Relaxed crystal structures

Fe5Ga3 (Cmmm), relaxed in r2SCAN:
{"group": "Cmmm", "cell": {"a": 7.571, "b": 7.738, "c": 3.471}, "sites": [["Fe", "2a", 0, 0, 0], ["Fe", "4e", 0.25, 0.25, 0], ["Fe", "4h", 0.2499, 0, 0.5], ["Ga", "2b", 0.5, 0, 0], ["Ga", "4j", 0, 0.2368, 0.5]]}

CaFe3Ga2 (P6/mmm), relaxed in r2SCAN:
{"group": "P6/mmm", "cell": {"a": 5.14, "c": 4.143}, "sites": [["Ca", "1a", 0, 0, 0], ["Ga", "2c", "1/3", "2/3", 0], ["Fe", "3g", 0.5, 0, 0.5]]}

Fe4GaTe (P-62m), relaxed in r2SCAN:
{"group": "P-62m", "cell": {"a": 9.176, "c": 4.165}, "sites": [["Te", "3f", 0.2893, 0, 0], ["Ga", "3g", 0.6415, 0, 0.5], ["Fe", "6j", 0.516, 0.3504, 0], ["Fe", "6k", 0.5037, 0.1885, 0.5]]}

Fe10Ga3Sb4 (P63/m), relaxed in r2SCAN:
{"group": "P6_3/m", "cell": {"a": 10.895, "c": 5.1}, "sites": [["Fe", "2b", 0, 0, 0], ["Fe", "12i", 0.415, 0.2717, -0.0053], ["Fe", "6h", 0.234, 0.0446, 0.25], ["Ga", "6h", 0.2031, 0.25, 0.25], ["Sb", "6h", 0.4939, 0.0956, 0.25], ["Sb", "2c", "1/3", "2/3", 0.25]]}

Fe4Ga2B (I4/mcm), relaxed in r2SCAN:
{"group": "I4/mcm", "cell": {"a": 9.011, "c": 4.068}, "sites": [["B", "4a", 0, 0, 0.25], ["Ga", "8h", 0.1337, 0.6337, 0], ["Fe", "16k", 0.0837, 0.1971, 0]]}

Fe4Ga4B (P4/mcc), relaxed in r2SCAN:
{"group": "P4/mcc", "cell": {"a": 7.673, "c": 4.225}, "sites": [["B", "2a", 0, 0, 0.25], ["Fe", "8m", 0.0982, 0.2271, 0], ["Ga", "8m", 0.4178, 0.1735, 0]]}

Fe4GaAs (P-62m), relaxed in r2SCAN:
{"group": "P-62m", "cell": {"a": 8.937, "c": 4.11}, "sites": [["As", "3f", 0.347, 0, 0], ["Ga", "3g", 0.675, 0, 0.5], ["Fe", "6j", 0.4877, 0.3213, 0], ["Fe", "6k", 0.5041, 0.1787, 0.5]]}

Fe4GaPb (Amm2), relaxed in r2SCAN:
{"group": "Amm2", "cell": {"a": 4.104, "b": 15.214, "c": 9.393}, "sites": [["Fe", "4d", 0, 0.1123, 0], ["Fe", "4d", 0, 0.1658, 0.2491], ["Fe", "4d", 0, 0.2323, 0.5011], ["Fe", "4e", 0.5, 0.0834, 0.1346], ["Fe", "4e", 0.5, 0.194, 0.9022], ["Fe", "4e", 0.5, 0.2416, 0.1496], ["Ga", "2a", 0, 0, 0.2059], ["Ga", "4d", 0, 0.1694, 0.7488], ["Pb", "2b", 0.5, 0, 0.8415], ["Pb", "4e", 0.5, 0.1091, 0.4481]]}

Fe4GaGe (P-62m), relaxed in r2SCAN:
{"group": "P-62m", "cell": {"a": 8.847, "c": 4.09}, "sites": [["Ge", "3f", 0.3454, 0, 0], ["Ga", "3g", 0.6769, 0, 0.5], ["Fe", "6j", 0.485, 0.3175, 0], ["Fe", "6k", 0.5035, 0.1768, 0.5]]}

Fe4GaSb (P-62m), relaxed in r2SCAN:
{"group": "P-62m", "cell": {"a": 9.06, "c": 4.159}, "sites": [["Sb", "3f", 0.288, 0, 0], ["Ga", "3g", 0.6498, 0, 0.5], ["Fe", "6j", 0.5155, 0.3489, 0], ["Fe", "6k", 0.5009, 0.1806, 0.5]]}

Fe4GaSb (P-62m), relaxed in PBEsol:
{"group": "P-62m", "cell": {"a": 8.747, "c": 4.038}, "sites": [["Sb", "3f", 0.2803, 0, 0], ["Ga", "3g", 0.6558, 0, 0.5], ["Fe", "6j", 0.5134, 0.3473, 0], ["Fe", "6k", 0.4998, 0.1772, 0.5]]}

Fe4GaBi (P-62m), relaxed in r2SCAN:
{"group": "P-62m", "cell": {"a": 9.108, "c": 4.167}, "sites": [["Bi", "3f", 0.2585, 0, 0], ["Ga", "3g", 0.6437, 0, 0.5], ["Fe", "6j", 0.5226, 0.3585, 0], ["Fe", "6k", 0.5019, 0.1828, 0.5]]}
